Relaxed point defects in CuI (Pnma)

Each is one defect in a periodic cell, named by the atoms that it adds and removes. Nearby atoms may have rearranged, and its site needn't be the most stable one. Unless it was free, the lattice is the bulk crystal's, which may come from another functional.

One interstitial H atom (Cu24HI24, charge +1), relaxed in r2SCAN:
49
Lattice="-7.0726 0 7.204 7.0726 0 7.204 0 12.6536 0" pbc="T T T"
I -1.628 7.376 2.946
I -1.62 3.17 2.954
I -1.642 11.601 2.957
Cu 2.813 3.208 3.21
Cu 2.875 7.394 3.251
Cu 2.831 11.657 3.337
Cu -2.867 1.069 3.943
Cu -2.866 9.482 3.946
Cu -2.824 5.268 4.013
I 1.519 1.174 4.192
I 1.653 5.318 4.293
I 1.646 9.493 4.269
H 3.632 12.202 4.643
I -1.889 1.061 6.523
I -1.886 9.458 6.509
I 5.197 9.53 6.543
I 5.201 1.073 6.65
I -1.896 5.264 6.585
I 5.193 5.286 6.558
Cu -6.349 1.078 6.805
Cu 0.716 1.077 6.792
Cu -6.352 5.332 6.798
Cu -6.351 9.495 6.805
Cu 0.721 9.479 6.811
Cu 0.682 5.266 6.862
Cu -0.659 11.577 7.421
Cu -0.665 3.16 7.54
Cu -0.663 7.387 7.557
Cu 6.4 7.409 7.558
Cu 6.428 11.578 7.647
Cu 6.421 3.254 7.66
I -5.149 3.19 7.841
I 1.908 11.618 7.831
I 1.897 3.162 7.899
I -5.159 7.404 7.867
I 1.909 7.388 7.869
I -5.151 11.627 7.942
I -1.602 11.538 9.988
I -1.692 3.058 10.195
I -1.628 7.35 10.157
Cu 2.852 11.577 10.441
Cu 2.866 3.169 10.464
Cu 2.868 7.392 10.457
Cu -2.818 5.251 11.215
Cu -2.813 9.481 11.213
Cu -2.806 0.915 11.348
I 1.639 1.038 11.468
I 1.65 5.281 11.463
I 1.625 9.494 11.475

One interstitial H atom (Cu24HI24, charge -1), loosely relaxed in r2SCAN:
49
Lattice="-7.0726 0 7.204 7.0726 0 7.204 0 12.6536 0" pbc="T T T"
I -1.666 3.232 3.008
I -1.565 7.397 3.036
I -1.623 11.639 2.959
Cu 2.499 12.155 3.11
Cu 2.866 7.518 3.382
Cu -2.935 1.09 3.737
Cu -2.777 9.517 4.007
Cu -2.867 5.329 4.071
I 1.783 9.812 4.228
I 1.688 5.402 4.323
I 1.332 1.344 4.553
I 5.127 1.104 6.53
I -1.895 5.311 6.604
I 5.162 5.293 6.638
I 5.092 9.395 6.641
I -1.809 9.591 6.576
I -1.87 1.11 6.672
Cu 0.71 5.339 6.79
Cu -6.486 9.343 6.796
Cu 0.771 9.595 6.832
Cu -6.459 1.081 6.902
Cu -6.376 5.242 6.932
Cu 0.701 1.174 7.092
Cu -0.661 7.435 7.546
Cu 6.22 11.617 7.474
Cu 6.347 3.147 7.611
Cu 6.412 7.32 7.678
I -5.356 11.475 7.682
Cu -0.696 3.265 7.833
I -5.225 3.14 7.927
I -5.157 7.38 7.94
I 1.918 7.459 7.875
Cu -0.596 11.633 7.869
I 2.004 11.68 7.898
I 1.896 3.309 7.996
Cu -2.513 0.184 8.989
H -4.027 0.68 9.188
I -1.607 7.411 10.142
Cu -3.744 1.876 10.26
I -1.695 3.306 10.29
Cu 2.929 7.388 10.403
I -1.181 11.364 10.448
Cu 2.811 3.261 10.521
Cu 2.854 11.58 10.465
Cu -2.822 5.437 11.324
Cu -2.748 9.479 11.271
I 1.653 1.097 11.497
I 1.628 5.358 11.545
I 1.739 9.43 11.502

One interstitial H atom (Cu24HI24, atomic moments summing to 0.8 μB), relaxed in r2SCAN:
49
Lattice="-7.0726 0 7.204 7.0726 0 7.204 0 12.6536 0" pbc="T T T"
I -1.664 3.189 2.943
I -1.632 7.382 2.92
I -1.664 11.604 2.935
Cu 2.824 3.163 3.336
Cu 2.882 7.386 3.258
Cu 2.835 11.661 3.486
Cu -2.872 1.073 3.946
Cu -2.875 5.278 3.94
Cu -2.865 9.489 3.938
I 1.353 1.213 4.157
I 1.654 5.318 4.299
I 1.64 9.466 4.257
H 3.646 12.164 4.801
I -1.926 1.052 6.531
I 5.195 5.3 6.549
I -1.869 9.459 6.478
I 5.235 9.529 6.493
I -1.902 5.271 6.551
Cu 0.668 1.074 6.738
I 5.267 1.103 6.68
Cu -6.355 5.336 6.802
Cu -6.316 9.51 6.838
Cu 0.727 9.486 6.806
Cu -6.28 1.076 6.859
Cu 0.674 5.267 6.862
Cu -0.687 3.157 7.546
Cu -0.661 7.393 7.548
Cu 6.411 7.411 7.545
Cu -0.623 11.579 7.488
Cu 6.469 3.26 7.607
Cu 6.468 11.581 7.604
I 1.957 11.629 7.776
I -5.12 3.228 7.872
I 1.875 3.158 7.885
I -5.145 7.396 7.871
I 1.913 7.388 7.874
I -5.123 11.62 7.962
I -1.529 11.504 9.984
I -1.621 7.323 10.125
I -1.699 3.032 10.214
Cu 2.823 3.16 10.43
Cu 2.809 11.585 10.389
Cu 2.862 7.397 10.454
Cu -2.811 9.491 11.086
Cu -2.818 5.246 11.21
Cu -2.851 0.907 11.44
I 1.621 5.283 11.45
I 1.632 1.038 11.481
I 1.632 9.493 11.467
